Relaxed structures: Fm-3m LiBr(100) on I41/amd In2S3(001)

4 cells of LiBr(100) on 1 of In2S3(001), with [01-1] along [010]; the film is strained by −0.7% and −0.7% in the plane and +0.7% along its normal. The learned potential PET-MAD placed the film on the substrate, for up to three pairs of terminations. DFT then relaxed up to 6 Å on each side of the interface, with the rest of the substrate held and the rest of the film rigid, and the same atoms of each slab alone.

The interface (28 Br, 24 In, 28 Li and 36 S atoms), relaxed in r2SCAN+rVV10:
116
Lattice="7.6427 0 0 0 7.6427 0 0 0 56" pbc="T T F"
S 2.119 3.824 7.487
S 5.523 3.818 7.49
S 5.576 0 7.927
S 2.061 7.64 7.926
In 3.82 5.731 8.05
In 3.817 1.911 8.053
In -0.001 3.821 8.819
In 1.831 0 10.464
In 5.814 0.002 10.464
S 0.002 1.899 10.471
S 7.642 5.744 10.469
S 3.823 1.803 10.576
S 3.821 5.841 10.576
In 3.821 3.821 11.956
S 1.841 0 13.024
S 5.802 0 13.024
In 0 1.763 13.157
In 0 5.88 13.157
S 1.741 3.821 13.3
S 5.902 3.821 13.3
S 0 2.08 15.777
S 0 5.562 15.777
In 2.058 3.821 15.92
In 5.584 3.821 15.92
S 3.821 1.98 16.053
S 3.821 5.662 16.053
In 0 0 17.122
S 1.961 0 18.629
S 5.682 0 18.629
In 3.821 1.911 18.599
S 1.961 3.821 18.57
S 5.682 3.821 18.57
In 3.821 5.732 18.599
In 0 3.821 20.078
S 3.821 1.841 21.146
S 3.821 5.802 21.146
In 2.058 0 21.279
In 5.584 0 21.279
S 0 1.741 21.422
S 0 5.902 21.422
S 1.741 0 23.899
S 5.902 0 23.899
In 0 2.058 24.042
In 0 5.584 24.042
S 1.841 3.821 24.175
S 5.802 3.821 24.175
In 3.821 0.001 25.232
S -0.001 1.954 26.709
S 3.822 2.002 26.689
In 1.872 3.822 26.719
In 5.77 3.823 26.72
S 3.82 5.644 26.69
S 0.001 5.692 26.709
In 0 0.002 28.279
In 3.822 1.958 29.286
S 2.036 3.824 29.288
S 5.607 3.823 29.288
In 3.822 5.689 29.287
S 2.099 0.001 29.58
S 5.543 0.002 29.581
Li 1.778 3.825 32.047
Li 1.782 0.007 32.097
Li 5.854 0.003 32.099
Br 7.64 1.928 32.127
Br 3.82 1.957 32.148
Li 5.859 3.828 32.062
Br -0.001 5.723 32.127
Br 3.821 5.689 32.148
Br 1.923 0.003 34.843
Br 5.718 0.003 34.843
Li 7.642 1.92 34.791
Li 0 5.73 34.793
Li 3.822 1.923 34.924
Br 1.918 3.824 34.858
Br 5.723 3.825 34.858
Li 3.816 5.725 34.924
Li 1.911 0.002 37.586
Li 5.732 0.002 37.586
Br 0 1.913 37.586
Br 3.821 1.913 37.586
Li 1.911 3.823 37.586
Li 5.732 3.823 37.586
Br 0 5.734 37.586
Br 3.821 5.734 37.586
Br 1.911 0.002 40.326
Br 5.732 0.002 40.326
Li 0 1.913 40.326
Li 3.821 1.913 40.326
Br 1.911 3.823 40.326
Br 5.732 3.823 40.326
Li 0 5.734 40.326
Li 3.821 5.734 40.326
Li 1.911 0.002 43.066
Li 5.732 0.002 43.066
Br 0 1.913 43.066
Br 3.821 1.913 43.066
Li 1.911 3.823 43.066
Li 5.732 3.823 43.066
Br 0 5.734 43.066
Br 3.821 5.734 43.066
Li 0.012 1.919 45.845
Li 3.833 1.919 45.845
Br 1.913 3.82 45.76
Br 5.735 3.82 45.76
Li 0.012 5.74 45.845
Li 3.833 5.74 45.845
Br 1.913 7.642 45.76
Br 5.735 7.642 45.76
Li 1.911 0.003 48.328
Li 5.733 0.003 48.328
Li 1.911 3.824 48.328
Li 5.733 3.824 48.328
Br 0 1.909 48.567
Br 3.822 1.909 48.567
Br 0 5.73 48.567
Br 3.822 5.73 48.567

The strained slab of Fm-3m LiBr(100) alone (28 Br and 28 Li atoms), relaxed in r2SCAN+rVV10:
56
Lattice="7.6427 0 0 0 7.6427 0 0 0 30.24" pbc="T T F"
Br 0.003 1.911 6.879
Br 3.824 1.911 6.879
Br 0.003 5.732 6.879
Br 3.824 5.732 6.879
Li 1.913 0.003 7.119
Li 5.734 0.003 7.119
Li 1.913 3.824 7.119
Li 5.734 3.824 7.119
Li 0 1.916 9.601
Li 3.821 1.916 9.601
Li 0 5.737 9.601
Li 3.821 5.737 9.601
Br 1.911 0.002 9.687
Br 5.733 0.002 9.687
Br 1.911 3.824 9.687
Br 5.733 3.824 9.687
Li 1.911 0.004 12.38
Li 5.732 0.004 12.38
Br 0 1.915 12.38
Br 3.821 1.915 12.38
Li 1.911 3.826 12.38
Li 5.732 3.826 12.38
Br 0 5.737 12.38
Br 3.821 5.737 12.38
Br 1.911 0.004 15.12
Br 5.732 0.004 15.12
Li 0 1.915 15.12
Li 3.821 1.915 15.12
Br 1.911 3.826 15.12
Br 5.732 3.826 15.12
Li 0 5.737 15.12
Li 3.821 5.737 15.12
Li 1.911 0.004 17.859
Li 5.732 0.004 17.859
Br 0 1.915 17.859
Br 3.821 1.915 17.859
Li 1.911 3.826 17.859
Li 5.732 3.826 17.859
Br 0 5.737 17.859
Br 3.821 5.737 17.859
Br 1.914 0.001 20.553
Br 5.735 0.001 20.553
Li 0.012 1.921 20.639
Li 3.833 1.921 20.639
Br 1.914 3.823 20.553
Br 5.735 3.823 20.553
Li 0.012 5.743 20.639
Li 3.833 5.743 20.639
Li 1.912 0.005 23.121
Li 5.733 0.005 23.121
Li 1.912 3.827 23.121
Li 5.733 3.827 23.121
Br 0.001 1.911 23.361
Br 3.822 1.911 23.361
Br 0.001 5.732 23.361
Br 3.822 5.732 23.361
